Relaxed structures from a DFT study of the ligand transfer F* + Si(CH3)4 → CH3* + SiF(CH3)3, which hands CH3 to a top Ti atom (originally bonded to 4 O and 2 F) on fluorinated anatase TiO2(101), with 10.3 F per nm²

They can include metastable forms and reference structures, such as a clean host or a free molecule. Learned potentials proposed many of the starting structures, and made any amorphous part.

A slab (C4F24H12O84SiTi48), relaxed in r2SCAN+rVV10 with the first 42 atoms held:
173
Lattice="11.3252 0 0 0 10.2475 0 0 0 32.5" pbc="T T F"
F 3.767 3.546 6.002
F 7.538 3.544 6.002
F 11.314 3.545 6
F 1.879 8.669 6.002
F 5.65 8.667 6.001
F 9.429 8.669 6.001
F 3.764 1.224 7.089
F 7.542 1.224 7.09
F 11.317 1.224 7.089
F 1.877 6.347 7.089
F 5.652 6.347 7.089
F 9.429 6.348 7.089
Ti 3.766 3.128 7.697
Ti 7.542 3.128 7.697
Ti 11.317 3.127 7.695
Ti 1.878 8.25 7.697
Ti 5.652 8.25 7.697
Ti 9.428 8.251 7.696
O 1.878 3.411 7.979
O 5.653 3.412 7.982
O 9.428 3.411 7.98
O 3.765 8.535 7.982
O 7.541 8.535 7.98
O 11.316 8.536 7.98
O 3.765 4.921 8.495
O 7.541 4.921 8.493
O 11.316 4.92 8.493
O 1.878 10.044 8.495
O 5.653 10.044 8.493
O 9.428 10.045 8.494
Ti 3.766 0.142 8.724
Ti 7.541 0.141 8.724
Ti 11.317 0.142 8.724
Ti 1.879 5.265 8.725
Ti 5.654 5.265 8.725
Ti 9.43 5.266 8.725
O 3.767 1.957 9.402
O 7.542 1.957 9.403
O 11.316 1.958 9.403
O 1.879 7.081 9.402
O 5.655 7.081 9.403
O 9.43 7.081 9.403
O 1.878 4.926 10.568
O 5.653 4.926 10.568
O 9.429 4.926 10.567
O 3.766 10.05 10.567
O 7.541 10.049 10.567
O 11.316 10.049 10.568
Ti 3.766 1.678 11.264
Ti 7.541 1.679 11.264
Ti 11.316 1.678 11.264
Ti 1.879 6.802 11.265
Ti 5.654 6.803 11.265
Ti 9.429 6.802 11.265
O 1.879 2.026 11.464
O 5.654 2.026 11.464
O 9.429 2.026 11.464
O 3.766 7.151 11.464
O 7.541 7.151 11.464
O 11.317 7.151 11.465
O 3.766 3.504 12.03
O 7.541 3.504 12.03
O 11.316 3.504 12.031
O 1.879 8.628 12.031
O 5.654 8.628 12.031
O 9.429 8.628 12.031
Ti 1.879 3.855 12.223
Ti 5.654 3.855 12.222
Ti 9.429 3.855 12.222
Ti 3.766 8.98 12.223
Ti 7.542 8.98 12.222
Ti 11.317 8.979 12.222
O 3.766 0.591 12.906
O 7.542 0.591 12.905
O 11.317 0.591 12.906
O 1.879 5.714 12.905
O 5.654 5.714 12.905
O 9.429 5.714 12.905
O 1.878 3.56 14.097
O 5.654 3.559 14.095
O 9.428 3.559 14.095
O 3.765 8.684 14.097
O 7.541 8.684 14.096
O 11.317 8.684 14.097
Ti 3.766 0.292 14.775
Ti 7.541 0.294 14.773
Ti 11.317 0.291 14.774
Ti 1.878 5.417 14.775
Ti 5.652 5.416 14.773
Ti 9.429 5.417 14.773
O 1.879 0.646 14.973
O 5.654 0.647 14.97
O 9.429 0.647 14.97
O 3.766 5.771 14.97
O 7.541 5.769 14.971
O 11.317 5.771 14.969
O 3.766 2.12 15.544
O 7.541 2.121 15.544
O 11.317 2.12 15.545
O 1.879 7.244 15.547
O 5.653 7.244 15.542
O 9.429 7.244 15.542
Ti 5.653 2.465 15.749
Ti 9.43 2.464 15.748
Ti 7.541 7.586 15.747
Ti 1.879 2.464 15.75
Ti 3.767 7.588 15.753
Ti 11.317 7.587 15.752
O 1.879 4.354 16.429
O 5.649 4.353 16.427
O 9.434 4.353 16.426
O 3.768 9.476 16.43
O 7.542 9.478 16.429
O 11.314 9.477 16.43
O 1.879 2.201 17.613
O 5.654 2.2 17.611
O 9.43 2.2 17.611
O 3.768 7.322 17.613
O 7.542 7.322 17.607
O 11.315 7.322 17.613
Ti 1.879 4.046 18.262
Ti 5.653 4.048 18.26
Ti 9.431 4.047 18.259
Ti 3.766 9.166 18.263
Ti 7.542 9.164 18.257
Ti 11.317 9.165 18.262
O 3.765 4.385 18.506
O 7.542 4.387 18.489
O 11.317 4.385 18.506
O 1.879 9.506 18.504
O 5.654 9.503 18.511
O 9.428 9.502 18.511
O 3.766 0.757 19.034
O 7.542 0.755 19.038
O 11.316 0.758 19.034
O 1.879 5.883 19.043
O 5.653 5.881 19.04
O 9.43 5.882 19.041
Ti 1.878 1.045 19.326
Ti 5.653 1.047 19.322
Ti 9.428 1.047 19.323
Ti 3.765 6.169 19.338
Ti 7.541 6.162 19.33
Ti 11.316 6.169 19.338
F 1.878 2.951 19.908
F 5.66 2.955 19.905
F 9.423 2.954 19.905
F 3.759 8.072 19.911
F 7.541 8.062 19.902
F 11.324 8.072 19.911
F 1.878 0.627 21.021
F 5.648 0.641 21.021
F 9.435 0.64 21.022
F 3.766 5.737 21.028
F 7.541 5.694 21.012
F 11.318 5.737 21.028
H 5.95 8.38 21.843
H 9.138 8.377 21.834
H 5.951 6.857 22.743
H 9.142 6.856 22.737
C 6 7.943 22.843
C 9.094 7.943 22.835
H 7.551 0.583 22.927
H 5.106 8.267 23.382
H 9.991 8.268 23.368
Si 7.549 8.487 23.752
C 7.55 0.104 23.908
H 6.666 0.457 24.446
H 8.432 0.456 24.448
H 7.554 6.618 25.391
C 7.554 7.709 25.455
H 6.673 8.006 26.029
H 8.437 8.007 26.025

A slab (C4F24H12O84SiTi48), relaxed in r2SCAN+rVV10 with the first 42 atoms held:
173
Lattice="11.3252 0 0 0 10.2475 0 0 0 32.5" pbc="T T F"
F 3.767 3.546 6.002
F 7.538 3.544 6.002
F 11.314 3.545 6
F 1.879 8.669 6.002
F 5.65 8.667 6.001
F 9.429 8.669 6.001
F 3.764 1.224 7.089
F 7.542 1.224 7.09
F 11.317 1.224 7.089
F 1.877 6.347 7.089
F 5.652 6.347 7.089
F 9.429 6.348 7.089
Ti 3.766 3.128 7.697
Ti 7.542 3.128 7.697
Ti 11.317 3.127 7.695
Ti 1.878 8.25 7.697
Ti 5.652 8.25 7.697
Ti 9.428 8.251 7.696
O 1.878 3.411 7.979
O 5.653 3.412 7.982
O 9.428 3.411 7.98
O 3.765 8.535 7.982
O 7.541 8.535 7.98
O 11.316 8.536 7.98
O 3.765 4.921 8.495
O 7.541 4.921 8.493
O 11.316 4.92 8.493
O 1.878 10.044 8.495
O 5.653 10.044 8.493
O 9.428 10.045 8.494
Ti 3.766 0.142 8.724
Ti 7.541 0.141 8.724
Ti 11.317 0.142 8.724
Ti 1.879 5.265 8.725
Ti 5.654 5.265 8.725
Ti 9.43 5.266 8.725
O 3.767 1.957 9.402
O 7.542 1.957 9.403
O 11.316 1.958 9.403
O 1.879 7.081 9.402
O 5.655 7.081 9.403
O 9.43 7.081 9.403
O 1.878 4.926 10.567
O 5.654 4.926 10.568
O 9.429 4.926 10.567
O 3.766 10.049 10.567
O 7.541 10.048 10.567
O 11.315 10.049 10.568
Ti 3.766 1.677 11.264
Ti 7.541 1.678 11.265
Ti 11.316 1.679 11.265
Ti 1.879 6.803 11.265
Ti 5.654 6.804 11.265
Ti 9.429 6.802 11.265
O 1.879 2.025 11.464
O 5.654 2.026 11.465
O 9.428 2.026 11.464
O 3.766 7.152 11.464
O 7.542 7.151 11.464
O 11.316 7.152 11.465
O 3.766 3.504 12.029
O 7.541 3.504 12.03
O 11.316 3.504 12.028
O 1.878 8.628 12.032
O 5.654 8.628 12.031
O 9.429 8.628 12.033
Ti 1.879 3.855 12.221
Ti 5.653 3.855 12.22
Ti 9.429 3.855 12.221
Ti 3.766 8.98 12.223
Ti 7.543 8.981 12.223
Ti 11.317 8.981 12.222
O 3.767 0.59 12.906
O 7.542 0.59 12.906
O 11.316 0.591 12.906
O 1.879 5.714 12.904
O 5.654 5.716 12.904
O 9.429 5.714 12.904
O 1.877 3.559 14.093
O 5.654 3.561 14.094
O 9.43 3.559 14.094
O 3.766 8.683 14.096
O 7.54 8.683 14.098
O 11.317 8.685 14.098
Ti 3.767 0.293 14.775
Ti 7.541 0.29 14.776
Ti 11.316 0.291 14.776
Ti 1.879 5.419 14.773
Ti 5.653 5.417 14.771
Ti 9.428 5.418 14.773
O 1.878 0.646 14.971
O 5.655 0.645 14.972
O 9.428 0.646 14.972
O 3.767 5.774 14.967
O 7.54 5.771 14.969
O 11.316 5.77 14.97
O 3.767 2.12 15.54
O 7.541 2.122 15.542
O 11.316 2.121 15.546
O 1.878 7.244 15.545
O 5.654 7.245 15.548
O 9.428 7.244 15.543
Ti 1.879 2.464 15.744
Ti 5.655 2.465 15.749
Ti 9.428 2.466 15.747
Ti 11.315 7.588 15.749
Ti 3.767 7.589 15.751
Ti 7.539 7.588 15.752
O 1.886 4.352 16.421
O 5.651 4.353 16.427
O 9.423 4.353 16.424
O 3.764 9.478 16.429
O 7.545 9.477 16.433
O 11.314 9.476 16.433
O 1.881 2.201 17.608
O 5.655 2.2 17.61
O 9.427 2.201 17.611
O 3.766 7.325 17.612
O 7.545 7.322 17.614
O 11.311 7.321 17.61
Ti 1.882 4.048 18.256
Ti 5.653 4.044 18.258
Ti 9.425 4.05 18.259
Ti 3.767 9.168 18.263
Ti 7.541 9.162 18.265
Ti 11.316 9.163 18.266
O 3.767 4.382 18.505
O 7.539 4.387 18.497
O 11.316 4.391 18.48
O 1.878 9.504 18.511
O 5.655 9.505 18.506
O 9.429 9.501 18.519
O 3.768 0.759 19.034
O 7.542 0.757 19.038
O 11.316 0.757 19.03
O 1.881 5.884 19.028
O 5.651 5.883 19.035
O 9.426 5.879 19.052
Ti 5.655 1.044 19.329
Ti 1.879 1.05 19.317
Ti 9.429 1.051 19.319
Ti 3.768 6.171 19.33
Ti 7.537 6.166 19.339
Ti 11.319 6.162 19.321
F 5.657 2.949 19.907
F 1.867 2.961 19.899
F 9.435 2.963 19.9
F 3.769 8.074 19.91
F 7.526 8.065 19.914
F 11.323 8.06 19.91
F 5.654 0.622 21.022
F 1.882 0.66 21.018
F 9.439 0.67 21.023
F 0.019 5.686 21.004
F 3.758 5.748 21.023
F 7.514 5.713 21.023
H 9.561 7.188 21.925
H 1.432 7.445 22.263
H 9.413 8.895 22.366
H 1.144 9.15 22.632
C 9.475 7.88 22.764
C 1.199 8.149 23.065
H 8.529 7.661 23.266
H 11.172 5.235 23.699
H 2.04 8.138 23.763
Si 10.927 7.694 23.937
C 11.023 5.923 24.534
H 10.106 5.627 25.049
H 10.613 9.885 25.07
H 0.528 5.784 25.23
C 10.677 8.843 25.393
H 9.756 8.607 25.93
H 0.178 8.769 26.105

A slab (C4F24H12O84SiTi48), relaxed in r2SCAN+rVV10 with the first 42 atoms held:
173
Lattice="11.3252 0 0 0 10.2475 0 0 0 32.5" pbc="T T F"
F 3.767 3.546 6.002
F 7.538 3.544 6.002
F 11.314 3.545 6
F 1.879 8.669 6.002
F 5.65 8.667 6.001
F 9.429 8.669 6.001
F 3.764 1.224 7.089
F 7.542 1.224 7.09
F 11.317 1.224 7.089
F 1.877 6.347 7.089
F 5.652 6.347 7.089
F 9.429 6.348 7.089
Ti 3.766 3.128 7.697
Ti 7.542 3.128 7.697
Ti 11.317 3.127 7.695
Ti 1.878 8.25 7.697
Ti 5.652 8.25 7.697
Ti 9.428 8.251 7.696
O 1.878 3.411 7.979
O 5.653 3.412 7.981
O 9.428 3.411 7.98
O 3.765 8.535 7.982
O 7.541 8.535 7.98
O 11.316 8.536 7.98
O 3.765 4.921 8.495
O 7.541 4.921 8.493
O 11.316 4.92 8.493
O 1.878 10.044 8.495
O 5.653 10.044 8.493
O 9.428 10.045 8.494
Ti 3.766 0.142 8.724
Ti 7.541 0.141 8.724
Ti 11.317 0.142 8.724
Ti 1.879 5.265 8.725
Ti 5.654 5.265 8.725
Ti 9.43 5.266 8.725
O 3.767 1.957 9.402
O 7.542 1.957 9.403
O 11.316 1.958 9.403
O 1.879 7.081 9.402
O 5.655 7.081 9.403
O 9.43 7.081 9.403
O 1.878 4.926 10.568
O 5.654 4.926 10.568
O 9.429 4.926 10.567
O 3.767 10.05 10.567
O 7.541 10.049 10.567
O 11.316 10.049 10.567
Ti 3.766 1.678 11.264
Ti 7.542 1.679 11.265
Ti 11.317 1.679 11.264
Ti 1.879 6.802 11.265
Ti 5.654 6.803 11.265
Ti 9.429 6.802 11.265
O 1.879 2.027 11.464
O 5.654 2.028 11.464
O 9.429 2.027 11.464
O 3.767 7.151 11.464
O 7.542 7.151 11.464
O 11.317 7.151 11.464
O 3.767 3.505 12.031
O 7.541 3.504 12.03
O 11.317 3.504 12.031
O 1.879 8.628 12.03
O 5.654 8.628 12.031
O 9.429 8.628 12.03
Ti 1.879 3.855 12.223
Ti 5.654 3.855 12.222
Ti 9.429 3.856 12.223
Ti 3.767 8.98 12.223
Ti 7.542 8.98 12.221
Ti 11.317 8.98 12.221
O 3.768 0.591 12.905
O 7.541 0.591 12.905
O 11.318 0.591 12.904
O 1.88 5.715 12.905
O 5.654 5.715 12.906
O 9.429 5.715 12.905
O 1.88 3.56 14.096
O 5.654 3.56 14.097
O 9.429 3.56 14.095
O 3.766 8.685 14.096
O 7.542 8.684 14.096
O 11.317 8.684 14.095
Ti 3.768 0.294 14.774
Ti 7.542 0.294 14.774
Ti 11.317 0.294 14.773
Ti 1.88 5.417 14.775
Ti 5.654 5.416 14.774
Ti 9.43 5.417 14.774
O 1.88 0.648 14.969
O 5.655 0.648 14.971
O 9.429 0.647 14.969
O 3.767 5.771 14.971
O 7.542 5.771 14.971
O 11.317 5.773 14.969
O 3.768 2.122 15.545
O 7.542 2.121 15.546
O 11.317 2.121 15.543
O 1.88 7.245 15.545
O 5.655 7.246 15.54
O 9.429 7.245 15.546
Ti 9.43 2.464 15.75
Ti 3.768 7.589 15.75
Ti 7.541 7.589 15.747
Ti 11.317 7.59 15.747
Ti 1.88 2.464 15.75
Ti 5.655 2.466 15.753
O 1.878 4.352 16.427
O 5.655 4.355 16.431
O 9.433 4.352 16.426
O 3.769 9.478 16.43
O 7.54 9.478 16.429
O 11.317 9.48 16.427
O 1.881 2.199 17.611
O 5.654 2.201 17.616
O 9.43 2.199 17.61
O 3.775 7.324 17.61
O 7.535 7.324 17.611
O 11.317 7.328 17.609
Ti 1.88 4.045 18.26
Ti 5.654 4.042 18.263
Ti 9.432 4.045 18.259
Ti 3.768 9.169 18.262
Ti 7.541 9.171 18.262
Ti 11.318 9.172 18.259
O 3.768 4.385 18.501
O 7.542 4.386 18.499
O 11.318 4.378 18.507
O 1.88 9.512 18.501
O 5.655 9.504 18.515
O 9.43 9.511 18.501
O 3.769 0.758 19.042
O 7.541 0.759 19.039
O 11.318 0.761 19.038
O 1.877 5.884 19.02
O 9.434 5.884 19.018
O 5.655 5.879 19.061
Ti 1.881 1.047 19.33
Ti 5.655 1.045 19.339
Ti 9.43 1.047 19.328
Ti 3.767 6.17 19.328
Ti 7.548 6.17 19.316
Ti 11.321 6.171 19.32
F 1.887 2.952 19.908
F 5.658 2.952 19.913
F 9.423 2.953 19.907
F 3.747 8.072 19.905
F 7.559 8.075 19.906
F 11.318 8.077 19.904
F 1.878 0.624 21.023
F 5.659 0.631 21.033
F 9.43 0.628 21.022
F 3.715 5.735 21.016
F 7.586 5.748 21.012
F 11.316 5.755 21.016
H 5.864 7.666 21.878
H 5.929 4.584 22.56
H 4.301 7.814 22.688
C 5.382 7.83 22.846
H 5.655 8.835 23.176
H 4.385 4.706 23.405
H 8.309 6.482 23.432
C 5.465 4.818 23.521
Si 5.914 6.542 24.104
H 5.802 4.069 24.242
C 7.764 6.662 24.362
H 8.046 7.652 24.728
H 8.112 5.93 25.095
H 3.951 6.835 25.602
C 5.035 6.884 25.722
H 5.28 7.877 26.107
H 5.316 6.156 26.486

A slab (CF23H3O84Ti48), relaxed in r2SCAN+rVV10 with the first 42 atoms held:
159
Lattice="11.3252 0 0 0 10.2475 0 0 0 32.5" pbc="T T F"
F 3.767 3.546 6.002
F 7.538 3.544 6.001
F 11.314 3.545 6
F 1.879 8.669 6.002
F 5.65 8.667 6.001
F 9.429 8.669 6.001
F 3.764 1.224 7.089
F 7.542 1.224 7.09
F 11.317 1.224 7.089
F 1.877 6.347 7.089
F 5.652 6.347 7.089
F 9.429 6.348 7.089
Ti 3.766 3.128 7.697
Ti 7.542 3.128 7.697
Ti 11.317 3.127 7.695
Ti 1.878 8.25 7.697
Ti 5.652 8.25 7.697
Ti 9.428 8.251 7.696
O 1.878 3.411 7.979
O 5.653 3.412 7.982
O 9.428 3.411 7.98
O 3.765 8.535 7.982
O 7.541 8.535 7.98
O 11.316 8.536 7.98
O 3.765 4.921 8.495
O 7.541 4.921 8.493
O 11.316 4.92 8.493
O 1.878 10.044 8.495
O 5.653 10.044 8.493
O 9.428 10.045 8.494
Ti 3.766 0.142 8.724
Ti 7.541 0.141 8.724
Ti 11.317 0.142 8.724
Ti 1.879 5.265 8.725
Ti 5.654 5.265 8.725
Ti 9.43 5.266 8.725
O 3.767 1.957 9.402
O 7.542 1.957 9.403
O 11.316 1.958 9.403
O 1.879 7.081 9.402
O 5.655 7.081 9.403
O 9.43 7.081 9.403
O 1.877 4.925 10.568
O 5.654 4.926 10.568
O 9.429 4.925 10.568
O 3.766 10.05 10.567
O 7.54 10.05 10.565
O 11.316 10.05 10.567
Ti 3.766 1.679 11.264
Ti 7.541 1.68 11.265
Ti 11.316 1.679 11.264
Ti 1.879 6.801 11.266
Ti 5.654 6.802 11.265
Ti 9.427 6.802 11.265
O 1.879 2.028 11.463
O 5.653 2.029 11.464
O 9.43 2.029 11.464
O 3.766 7.15 11.464
O 7.542 7.15 11.464
O 11.317 7.149 11.465
O 3.766 3.505 12.032
O 7.541 3.505 12.034
O 11.316 3.505 12.032
O 1.879 8.628 12.029
O 5.654 8.628 12.028
O 9.429 8.628 12.028
Ti 1.879 3.854 12.223
Ti 5.654 3.856 12.224
Ti 9.43 3.856 12.223
Ti 3.766 8.979 12.22
Ti 7.541 8.983 12.22
Ti 11.316 8.978 12.22
O 3.765 0.59 12.905
O 7.542 0.594 12.9
O 11.318 0.59 12.905
O 1.879 5.714 12.908
O 5.653 5.714 12.908
O 9.429 5.714 12.907
O 1.879 3.557 14.097
O 5.651 3.56 14.099
O 9.431 3.56 14.1
O 3.764 8.682 14.095
O 7.541 8.689 14.089
O 11.317 8.682 14.095
Ti 3.766 0.29 14.773
Ti 7.541 0.298 14.774
Ti 11.316 0.29 14.772
Ti 1.878 5.414 14.776
Ti 5.657 5.416 14.776
Ti 9.424 5.416 14.776
O 1.879 0.645 14.97
O 5.652 0.65 14.965
O 9.431 0.65 14.965
O 3.767 5.766 14.976
O 7.541 5.771 14.97
O 11.316 5.765 14.975
O 3.766 2.119 15.546
O 7.541 2.123 15.546
O 11.317 2.119 15.546
O 1.878 7.241 15.545
O 5.652 7.247 15.537
O 9.429 7.246 15.538
Ti 1.879 2.461 15.749
Ti 9.431 2.463 15.749
Ti 3.769 7.585 15.748
Ti 7.542 7.601 15.744
Ti 11.315 7.585 15.748
Ti 5.653 2.463 15.751
O 1.879 4.347 16.43
O 5.664 4.351 16.436
O 9.419 4.352 16.436
O 3.764 9.472 16.428
O 7.542 9.495 16.418
O 11.319 9.472 16.428
O 1.879 2.191 17.614
O 5.648 2.189 17.614
O 9.437 2.19 17.613
O 3.772 7.315 17.613
O 11.31 7.315 17.613
O 7.541 7.353 17.592
Ti 1.879 4.03 18.26
Ti 5.652 4.03 18.265
Ti 9.431 4.028 18.264
Ti 3.766 9.164 18.261
Ti 7.542 9.165 18.259
Ti 11.317 9.164 18.26
O 7.542 4.332 18.543
O 3.762 4.372 18.504
O 11.32 4.372 18.504
O 1.879 9.498 18.505
O 5.653 9.509 18.497
O 9.43 9.51 18.495
O 3.764 0.748 19.042
O 11.319 0.749 19.043
O 7.542 0.765 19.043
O 1.879 5.873 19.042
O 5.652 5.856 19.048
O 9.431 5.857 19.05
Ti 1.877 1.036 19.332
Ti 5.653 1.036 19.328
Ti 9.426 1.036 19.329
Ti 7.541 6.138 19.307
Ti 3.764 6.161 19.319
Ti 11.316 6.161 19.32
F 1.878 2.939 19.913
F 5.632 2.938 19.92
F 9.45 2.936 19.92
F 3.772 8.068 19.907
F 7.543 8.093 19.893
F 11.31 8.069 19.907
F 1.879 0.614 21.027
F 5.656 0.609 21.024
F 9.427 0.606 21.024
F 3.781 5.753 21.022
F 11.303 5.754 21.023
C 7.536 5.826 21.331
H 7.522 4.739 21.473
H 6.645 6.279 21.77
H 8.439 6.256 21.77
